Relaxed structures from a DFT study of one Ga atom on free-standing monolayer 1H-WSe2 with one Se vacancy in the upper face

They can include metastable forms and reference structures, such as a clean host or a free molecule. Learned potentials proposed many of the starting structures, and made any amorphous part.

A slab (GaSe53W27, net moment 1 μB), relaxed in r2SCAN+rVV10:
81
Lattice="14.8463 8.5715 0 -14.8463 8.5715 0 0 0 17" pbc="T T F"
Se -0.002 0 6.698
Se -1.658 2.868 6.716
Se 1.655 2.868 6.716
Se -11.536 8.571 6.716
Se 11.534 8.572 6.716
Se -1.657 14.274 6.716
Se 1.654 14.274 6.716
Se -4.952 2.858 6.756
Se 4.95 2.858 6.756
Se -9.897 5.713 6.756
Se -6.599 5.715 6.759
Se -3.303 5.717 6.757
Se -0.001 5.715 6.757
Se 3.301 5.716 6.757
Se 6.597 5.714 6.759
Se 9.896 5.714 6.757
Se -8.246 8.572 6.757
Se -4.95 8.571 6.765
Se -1.651 8.572 6.759
Se 1.65 8.571 6.759
Se 4.948 8.571 6.765
Se 8.244 8.572 6.757
Se -6.599 11.427 6.759
Se -3.301 11.425 6.757
Se -0.001 11.426 6.756
Se 3.299 11.425 6.757
Se 6.598 11.427 6.759
W -1.641 0.947 8.355
W 1.639 0.947 8.353
W -6.601 3.81 8.425
W -3.293 3.805 8.414
W -0.001 3.785 8.401
W 3.29 3.804 8.413
W 6.598 3.81 8.424
W -11.568 6.678 8.399
W -8.25 6.669 8.422
W -4.95 6.664 8.428
W -1.653 6.665 8.423
W 1.651 6.665 8.423
W 4.948 6.663 8.428
W 8.248 6.669 8.423
W 11.567 6.678 8.401
W -9.908 9.519 8.413
W -6.602 9.525 8.428
W -3.297 9.525 8.428
W -0.001 9.522 8.425
W 3.296 9.525 8.428
W 6.6 9.525 8.428
W 9.905 9.52 8.414
W -4.947 12.38 8.423
W -1.65 12.39 8.413
W 1.648 12.39 8.413
W 4.945 12.38 8.422
W -0.002 15.249 8.354
Se -1.63 2.819 10.067
Se 1.628 2.819 10.066
Se -4.943 2.853 10.081
Se 4.94 2.852 10.081
Se -9.917 5.724 10.075
Se -6.603 5.714 10.092
Se -3.296 5.704 10.089
Se -0.001 5.694 10.075
Se 3.294 5.703 10.088
Se 6.601 5.713 10.092
Se 9.915 5.724 10.075
Se -11.593 8.571 10.066
Se -8.261 8.572 10.088
Se -4.95 8.571 10.093
Se -1.648 8.569 10.092
Se 1.647 8.568 10.092
Se 4.948 8.571 10.093
Se 8.259 8.572 10.089
Se 11.59 8.572 10.067
Se -6.598 11.431 10.092
Se -3.293 11.438 10.088
Se -0.001 11.437 10.081
Se 3.292 11.438 10.088
Se 6.596 11.432 10.092
Se -1.628 14.322 10.066
Se 1.626 14.323 10.066
Ga -0.002 0.001 10.302

A slab (GaSe53W27, net moment 1 μB), relaxed in r2SCAN+rVV10:
81
Lattice="14.8463 8.5715 0 -14.8463 8.5715 0 0 0 17" pbc="T T F"
Se 0.001 17.14 6.36
Se -4.949 2.879 6.549
Se -1.662 2.874 6.489
Se 1.662 2.879 6.484
Se 4.948 2.88 6.547
Se -9.9 5.741 6.54
Se -3.309 5.736 6.545
Se 3.308 5.738 6.543
Se 9.897 5.74 6.539
Se -0.001 5.754 6.521
Se -11.578 8.614 6.514
Se -1.659 8.596 6.54
Se 1.656 8.597 6.54
Se 11.578 8.614 6.516
Se -3.308 11.445 6.54
Se -0.001 11.442 6.525
Se 3.305 11.447 6.54
Se -1.657 14.287 6.475
Se 1.652 14.289 6.477
Se -6.605 5.738 6.557
Se 6.602 5.739 6.556
Se -8.264 8.599 6.554
Se -4.962 8.593 6.558
Se 4.96 8.595 6.558
Se 8.262 8.6 6.555
Se -6.605 11.451 6.555
Se 6.603 11.452 6.557
W -1.498 0.968 8.108
W 1.501 0.978 8.105
W -0.007 15.302 8.082
W -6.595 3.833 8.222
W -3.283 3.818 8.199
W 0.001 3.818 8.155
W 3.282 3.82 8.197
W 6.593 3.834 8.22
W -11.589 6.698 8.17
W -8.263 6.693 8.217
W -4.952 6.686 8.221
W -1.651 6.687 8.201
W 1.649 6.688 8.2
W 4.95 6.688 8.22
W 8.261 6.693 8.216
W 11.586 6.696 8.169
W -6.613 9.548 8.224
W -3.303 9.548 8.213
W -0.001 9.545 8.201
W 3.3 9.549 8.213
W 6.611 9.548 8.224
W 9.93 9.55 8.206
W -9.932 9.551 8.205
W -4.945 12.409 8.21
W -1.643 12.411 8.183
W 1.639 12.412 8.184
W 4.942 12.41 8.211
Se -1.586 2.824 9.833
Se 1.587 2.828 9.834
Se -0.001 5.713 9.848
Se -11.686 8.609 9.812
Se 11.684 8.605 9.813
Se -1.6 14.362 9.823
Se 1.592 14.365 9.821
Se -4.927 2.874 9.876
Se 4.925 2.875 9.874
Se -6.608 5.74 9.885
Se -3.287 5.721 9.872
Se 3.286 5.722 9.871
Se 6.605 5.74 9.884
Se -9.941 5.758 9.861
Se 9.937 5.757 9.86
Se -8.285 8.598 9.881
Se -4.953 8.596 9.884
Se -1.648 8.591 9.871
Se 1.646 8.591 9.87
Se 4.951 8.597 9.884
Se 8.283 8.597 9.882
Se -6.597 11.459 9.883
Se -3.285 11.467 9.868
Se -0.002 11.461 9.856
Se 3.282 11.468 9.869
Se 6.594 11.459 9.884
Ga 0.005 17.08 10.64

A slab (GaSe53W27, net moment 1 μB), relaxed in r2SCAN+rVV10:
81
Lattice="14.8463 8.5715 0 -14.8463 8.5715 0 0 0 17" pbc="T T F"
Ga 13.123 9.528 5.805
Se 0.054 17.084 7.59
Se -1.664 14.229 7.738
Se -4.969 2.869 7.832
Se -1.659 2.904 7.765
Se 1.681 2.862 7.768
Se 4.957 2.86 7.849
Se -9.899 5.718 7.837
Se -3.316 5.723 7.847
Se 0.009 5.748 7.817
Se 3.312 5.72 7.85
Se -11.568 8.601 7.811
Se 11.539 8.566 7.799
Se -3.313 11.41 7.844
Se 0.001 11.408 7.827
Se 3.306 11.422 7.846
Se -4.962 14.271 7.829
Se 1.659 14.251 7.761
Se -6.61 5.721 7.864
Se 6.599 5.716 7.865
Se -8.262 8.575 7.859
Se -4.965 8.57 7.868
Se -1.659 8.572 7.85
Se 1.66 8.578 7.852
Se 4.955 8.573 7.869
Se 8.246 8.576 7.851
Se -6.609 11.421 7.864
Se 6.594 11.43 7.864
W -1.467 0.95 9.349
W -0.03 15.271 9.329
W 1.485 0.962 9.385
W 0.02 3.804 9.437
W -3.253 15.213 9.443
W -6.597 3.811 9.522
W -3.3 3.791 9.487
W 3.287 3.796 9.496
W 6.593 3.81 9.528
W -8.269 6.672 9.522
W -4.954 6.663 9.528
W -1.648 6.658 9.503
W 1.652 6.666 9.507
W 4.949 6.666 9.53
W 8.265 6.672 9.514
W -9.928 9.532 9.505
W -6.616 9.52 9.534
W -3.305 9.522 9.523
W -0.001 9.521 9.51
W 3.301 9.531 9.526
W 6.609 9.525 9.53
W 9.917 9.543 9.489
W -4.948 12.382 9.512
W -1.643 12.385 9.477
W 1.637 12.389 9.482
W 4.937 12.392 9.516
W 3.255 15.252 9.455
Se -1.57 2.768 11.093
Se 1.577 2.782 11.121
Se 0.002 5.679 11.147
Se -11.711 8.594 11.093
Se 11.72 8.587 11.052
Se -1.584 14.359 11.099
Se 1.562 14.375 11.089
Se -4.923 2.845 11.173
Se 4.921 2.85 11.18
Se -6.613 5.715 11.19
Se -3.285 5.683 11.171
Se 3.284 5.692 11.178
Se 6.612 5.72 11.189
Se -8.294 8.574 11.19
Se -4.955 8.57 11.195
Se -1.647 8.561 11.177
Se 1.646 8.569 11.181
Se 4.952 8.576 11.195
Se 8.295 8.578 11.179
Se -6.597 11.435 11.191
Se -3.282 11.449 11.171
Se -0.004 11.445 11.158
Se 6.592 11.439 11.187
Se 3.275 11.457 11.176
Se -4.897 14.309 11.153
Se 4.89 14.315 11.161

A slab (GaSe53W27, net moment 1 μB), relaxed in r2SCAN+rVV10:
81
Lattice="14.8463 8.5715 0 -14.8463 8.5715 0 0 0 17" pbc="T T F"
Ga 0.005 2.046 5.748
Se 14.84 8.573 7.656
Se -1.677 2.854 7.842
Se -11.515 8.569 7.813
Se 11.508 8.568 7.809
Se 1.672 2.842 7.853
Se -6.598 5.717 7.913
Se -3.309 5.724 7.903
Se 0 5.72 7.886
Se 3.306 5.721 7.905
Se 6.596 5.715 7.916
Se -8.239 8.573 7.907
Se -4.945 8.577 7.926
Se -1.651 8.575 7.925
Se 1.648 8.574 7.925
Se 4.942 8.574 7.926
Se 8.235 8.571 7.906
Se -9.878 11.432 7.894
Se -6.592 11.424 7.917
Se -3.29 11.431 7.916
Se -0.001 11.425 7.914
Se 3.288 11.429 7.916
Se 6.589 11.423 7.915
Se 9.874 11.433 7.89
Se -4.957 14.273 7.889
Se -1.617 14.289 7.872
Se 1.62 14.285 7.867
Se 4.958 14.272 7.887
W -13.238 9.398 9.412
W 13.228 9.42 9.403
W -3.313 3.798 9.544
W -0.004 3.776 9.508
W 3.31 3.796 9.548
W -11.562 6.683 9.51
W 11.563 6.687 9.51
W -9.92 9.521 9.547
W 9.916 9.522 9.543
W 0.012 15.406 9.475
W -1.649 6.65 9.571
W 1.646 6.649 9.572
W -8.258 6.667 9.568
W -4.946 6.664 9.583
W 4.943 6.662 9.584
W 8.256 6.667 9.569
W -6.602 9.523 9.586
W -3.296 9.532 9.591
W -0.001 9.528 9.589
W 3.294 9.53 9.591
W 6.599 9.522 9.584
W -8.246 12.377 9.576
W -4.941 12.386 9.576
W -1.635 12.403 9.567
W 1.635 12.403 9.567
W 4.939 12.385 9.574
W 8.243 12.377 9.573
Se -1.613 2.726 11.13
Se 1.605 2.718 11.128
Se -0.002 5.65 11.213
Se -9.936 5.735 11.215
Se -6.608 5.713 11.239
Se -3.29 5.679 11.235
Se 3.286 5.678 11.238
Se 6.606 5.713 11.241
Se 9.937 5.738 11.215
Se -11.651 8.561 11.177
Se -8.281 8.572 11.232
Se -1.647 8.557 11.247
Se 1.645 8.557 11.248
Se 8.279 8.574 11.231
Se 11.649 8.569 11.172
Se -9.915 11.415 11.227
Se -6.594 11.434 11.246
Se 6.593 11.434 11.244
Se 9.912 11.416 11.223
Se -3.282 11.458 11.246
Se -0.001 11.454 11.245
Se 3.281 11.456 11.245
Se -1.586 14.407 11.172
Se 1.593 14.402 11.177
Se -4.949 8.57 11.252
Se 4.947 8.569 11.252

A slab (GaSe53W27, net moment 1 μB), relaxed in r2SCAN+rVV10:
81
Lattice="14.8463 8.5715 0 -14.8463 8.5715 0 0 0 17" pbc="T T F"
Se -0.115 0.165 6.408
Se 1.652 3.055 6.422
Se -0.036 5.8 6.647
Se 3.317 5.777 6.648
Se -11.558 8.511 6.573
Se -9.888 11.416 6.649
Se 1.764 14.174 6.606
Se 5.084 14.199 6.598
Se -1.719 2.882 6.65
Se -6.561 5.695 6.716
Se -3.315 5.729 6.711
Se 6.621 5.7 6.726
Se -8.259 8.567 6.692
Se -1.686 8.619 6.746
Se 1.627 8.615 6.707
Se 4.98 8.567 6.713
Se 3.34 11.382 6.695
Se 6.646 11.379 6.723
Se 9.905 11.386 6.746
Se 8.289 8.543 6.779
Se 11.546 8.497 6.842
Se -4.96 8.589 6.752
Se -6.579 11.431 6.774
Se -0.074 11.471 6.822
Se -4.89 14.278 6.845
Se -3.279 11.49 6.858
Se -1.381 14.437 7.277
W 1.528 1.197 8.035
W -0.002 3.844 8.245
W 0.845 15.874 8.21
W -1.579 1 8.318
W 3.268 3.829 8.258
W -8.245 6.64 8.35
W 1.646 6.681 8.325
W -9.992 9.495 8.28
W 3.449 15.054 8.263
W -3.297 3.821 8.378
W 6.553 3.786 8.38
W 8.226 6.634 8.446
W -4.946 6.663 8.396
W -1.666 6.686 8.37
W 4.946 6.659 8.364
W -6.645 9.501 8.405
W -3.331 9.518 8.449
W -0.014 9.519 8.421
W 3.318 9.505 8.375
W 6.614 9.497 8.408
W 1.704 12.289 8.386
W 4.994 12.362 8.361
W 8.266 12.367 8.395
W 9.915 9.522 8.455
W -4.977 12.377 8.504
W 11.449 6.668 8.636
W -1.682 12.339 8.619
Se -11.907 8.491 9.776
Ga -0.974 16.012 9.846
Se 1.598 2.846 9.9
Se 4.838 2.802 9.97
Se -1.564 2.872 9.987
Se -6.605 5.715 10.045
Se 0.008 5.698 9.976
Se 3.271 5.682 9.982
Se 1.664 8.535 10.037
Se -8.379 8.556 10.006
Se 3.361 11.389 10.05
Se 1.702 14.208 9.983
Se 4.994 14.254 10.05
Se -4.931 2.888 10.079
Se -3.285 5.711 10.054
Se 6.529 5.674 10.064
Se -5.006 8.541 10.082
Se -1.658 8.544 10.082
Se 4.946 8.541 10.052
Se 8.238 8.559 10.101
Se -6.692 11.387 10.088
Se 0.063 11.381 10.13
Se 6.615 11.413 10.056
Se 9.749 5.686 10.205
Se 11.583 8.675 10.207
Se -3.389 11.336 10.193
Se -1.986 14.057 10.592

A slab (GaSe53W27, net moment 1 μB), relaxed in r2SCAN+rVV10:
81
Lattice="14.8463 8.5715 0 -14.8463 8.5715 0 0 0 17" pbc="T T F"
Se 0.031 0.512 6.264
Se -1.913 13.996 6.612
Se -1.734 3.005 6.841
Se 1.679 3.003 6.838
Se 11.452 8.635 6.798
Se 9.781 5.659 6.93
Se -5.003 2.895 6.984
Se 3.304 5.736 7.029
Se 6.556 5.668 7.046
Se -3.343 5.769 7.018
Se -0.018 5.804 6.973
Se 8.2 8.554 7.003
Se -3.358 11.347 7.018
Se -6.621 5.721 7.088
Se -11.59 8.453 7.089
Se -8.313 8.549 7.123
Se -5.002 8.565 7.089
Se -1.671 8.599 7.06
Se 1.654 8.59 7.066
Se 4.941 8.561 7.068
Se -9.922 11.356 7.06
Se -6.65 11.38 7.073
Se 0.059 11.418 7.089
Se 3.305 11.437 7.142
Se 6.578 11.415 7.092
Se 4.965 14.234 7.107
Se 1.549 14.345 7.441
Ga -0.73 15.797 7.397
W -1.567 1.024 8.331
W 11.505 6.688 8.442
W 1.441 1.058 8.453
W -0.025 3.832 8.542
W -3.315 3.821 8.629
W 9.908 9.53 8.595
W -1.674 12.324 8.634
W 3.265 3.798 8.658
W 4.942 6.646 8.721
W 8.243 6.64 8.667
W -4.956 6.662 8.742
W -1.672 6.673 8.686
W 1.637 6.662 8.691
W -10.01 9.479 8.746
W -3.334 9.517 8.738
W -0.009 9.514 8.739
W 6.61 9.489 8.726
W -8.292 12.349 8.729
W -4.96 12.382 8.677
W 8.256 12.365 8.726
W -8.253 6.636 8.783
W -6.642 9.504 8.768
W 3.313 9.491 8.758
W 4.979 12.356 8.809
W 1.675 12.293 8.869
W 3.426 15.1 8.878
W 0.756 15.84 9.399
Se -1.428 14.47 10.021
Se 11.73 8.575 10.092
Se -1.599 2.746 10.175
Se 1.535 2.813 10.237
Se -0.025 5.66 10.306
Se 8.329 8.545 10.328
Se 9.95 11.378 10.323
Se -4.847 14.338 10.266
Se 4.858 2.83 10.381
Se -6.565 5.683 10.419
Se -3.281 5.668 10.36
Se 3.267 5.675 10.357
Se 6.612 5.698 10.372
Se -11.939 8.534 10.352
Se -1.671 8.546 10.387
Se 1.634 8.528 10.396
Se 4.975 8.523 10.406
Se -8.332 8.569 10.429
Se -4.97 8.563 10.421
Se -6.605 11.447 10.386
Se -0.083 11.41 10.413
Se 6.656 11.368 10.42
Se -3.304 11.47 10.36
Se -9.775 5.652 10.529
Se 3.354 11.324 10.48
Se 1.897 14.063 10.736

A slab (GaSe53W27, net moment 1 μB), relaxed in r2SCAN+rVV10:
81
Lattice="14.8463 8.5715 0 -14.8463 8.5715 0 0 0 17" pbc="T T F"
Se -0.19 16.989 6.618
Se 11.433 8.525 6.783
Se -1.763 14.173 6.764
Se -1.621 2.834 6.883
Se 1.629 3.043 6.944
Se -6.565 5.653 6.939
Se -3.291 5.678 6.928
Se 6.528 5.681 6.939
Se 9.804 5.661 6.887
Se -0.005 5.811 6.916
Se 3.284 5.934 6.855
Se -8.126 8.455 6.872
Se -4.938 8.524 6.939
Se -1.675 8.578 6.916
Se 4.944 8.634 6.94
Se 8.203 8.552 6.911
Se 1.622 8.658 6.924
Se -6.687 11.383 6.939
Se -3.375 11.381 6.895
Se -0.046 11.428 6.902
Se 3.289 11.45 6.931
Se 6.6 11.431 6.93
Se 9.906 11.395 6.914
Se 1.633 14.24 6.868
Se -11.489 8.506 6.964
Se 4.962 14.269 6.955
Se 4.789 2.781 7.067
W 13.114 9.364 8.388
W -0.165 15.124 8.408
W -1.731 12.362 8.545
W -3.332 15.203 8.485
W -3.276 3.748 8.571
W 6.535 3.785 8.618
W -0.045 3.93 8.585
W 3.21 4.238 8.635
W -8.184 6.615 8.621
W -4.927 6.615 8.606
W 8.193 6.647 8.575
W -1.665 6.686 8.591
W 4.929 6.74 8.611
W 1.643 6.786 8.607
W -9.642 9.254 8.646
W -6.585 9.468 8.612
W -3.314 9.512 8.59
W 6.603 9.545 8.6
W 9.891 9.473 8.559
W -0.045 9.557 8.586
W 3.278 9.574 8.605
W -5.009 12.337 8.57
W 8.27 12.332 8.6
W 1.599 12.385 8.573
W 4.952 12.371 8.607
W 3.254 15.153 8.605
W 2.863 1.716 8.697
Ga -13.976 8.79 8.872
Se -1.579 2.67 10.151
Se 4.813 2.8 10.229
Se 8.252 8.546 10.246
Se 11.594 8.494 10.176
Se -3.349 11.425 10.244
Se 9.937 11.362 10.245
Se -0.069 11.459 10.237
Se -4.968 14.271 10.199
Se -1.711 14.301 10.184
Se 1.505 14.315 10.201
Se 1.609 3.134 10.344
Se -6.55 5.637 10.283
Se -3.272 5.646 10.256
Se 6.564 5.705 10.264
Se -0.026 5.802 10.272
Se -4.914 8.531 10.268
Se -1.673 8.585 10.264
Se 4.952 8.645 10.273
Se 1.605 8.671 10.276
Se -6.644 11.405 10.263
Se 6.609 11.425 10.278
Se 3.259 11.472 10.264
Se 4.947 14.252 10.273
Se 3.289 5.966 10.38
Se -11.411 8.45 10.354
Se -8.087 8.451 10.382

A slab (GaSe53W27, net moment 1 μB), relaxed in r2SCAN+rVV10:
81
Lattice="14.8463 8.5715 0 -14.8463 8.5715 0 0 0 17" pbc="T T F"
Se 14.753 8.519 5.477
Ga 14.828 8.561 7.635
Se -1.642 2.818 8.156
Se 1.604 2.774 8.171
Se 4.93 2.846 8.191
Se -4.942 2.857 8.195
Se -6.601 5.718 8.196
Se -3.299 5.707 8.193
Se -0.003 5.707 8.182
Se 3.289 5.688 8.191
Se 6.603 5.713 8.195
Se 9.926 5.731 8.185
Se -11.644 8.575 8.171
Se -8.277 8.577 8.191
Se -4.952 8.58 8.202
Se -1.65 8.575 8.197
Se 1.652 8.568 8.196
Se 4.955 8.565 8.202
Se 8.278 8.578 8.195
Se 11.638 8.61 8.179
Se -6.597 11.434 8.195
Se 0.003 11.435 8.196
Se 3.293 11.433 8.194
Se 6.601 11.427 8.197
Se -3.279 11.452 8.195
Se -1.572 14.345 8.179
Se 1.619 14.312 8.157
Se 4.94 14.287 8.182
W 1.397 0.809 9.787
W -1.447 0.926 9.806
W -0.016 3.771 9.826
W 3.263 3.767 9.848
W 11.607 6.701 9.828
W -9.953 9.514 9.848
W 3.257 15.244 9.826
W 0.076 15.425 9.806
W -6.595 3.811 9.861
W -3.283 3.793 9.854
W 6.59 3.805 9.855
W 4.943 6.65 9.859
W -8.263 6.671 9.854
W -4.948 6.666 9.861
W -1.649 6.66 9.856
W 1.646 6.652 9.854
W 8.268 6.671 9.854
W -6.616 9.528 9.859
W -3.294 9.54 9.862
W 0.003 9.526 9.861
W 3.299 9.526 9.862
W 6.615 9.52 9.862
W 9.944 9.529 9.857
W -4.935 12.397 9.854
W -1.623 12.419 9.857
W 1.643 12.403 9.855
W 4.942 12.385 9.856
Se 1.576 2.724 11.475
Se -1.611 2.776 11.497
Se 4.92 2.841 11.511
Se -4.934 2.853 11.521
Se -9.928 5.731 11.508
Se -6.607 5.721 11.522
Se -3.292 5.701 11.522
Se -0.001 5.681 11.508
Se 3.283 5.677 11.517
Se 6.608 5.712 11.518
Se 9.946 5.743 11.503
Se -11.7 8.575 11.475
Se -8.29 8.577 11.517
Se -4.954 8.581 11.521
Se -1.649 8.57 11.523
Se 1.651 8.561 11.522
Se 4.954 8.563 11.521
Se 8.287 8.573 11.52
Se 11.687 8.589 11.483
Se -6.596 11.438 11.518
Se 0.003 11.444 11.522
Se 3.291 11.442 11.523
Se 6.597 11.43 11.523
Se -3.279 11.461 11.52
Se -1.565 14.398 11.483
Se 1.598 14.36 11.498
